Relaxed point defects in SiAs3Hf2 (P-4m2)

Each is one defect in a periodic cell, named by the atoms that it adds and removes. Nearby atoms may have rearranged, and its site needn't be the most stable one. Unless it was free, the lattice is the bulk crystal's, which may come from another functional.

One interstitial H atom (As6HHf4Si2), relaxed in r2SCAN+rVV10 with the lattice free:
13
Lattice="-3.6693 -3.6601 -0.0077 -3.6693 3.6601 -0.0077 -0.017 10.9803 -8.1778" pbc="T T T"
H -3.648 7.384 -6.916
Hf -3.622 5.507 -6.077
Hf -3.622 9.261 -6.077
As -5.459 7.384 -5.109
As -1.796 7.384 -5.105
As -3.588 1.908 -3.221
As -3.588 5.54 -3.221
Hf -5.463 3.724 -2.278
Hf -1.722 3.724 -2.271
Si -3.595 3.724 -0.301
As -5.438 -1.765 -0.102
Si -3.597 0.064 -0.095
As -5.438 1.892 -0.102
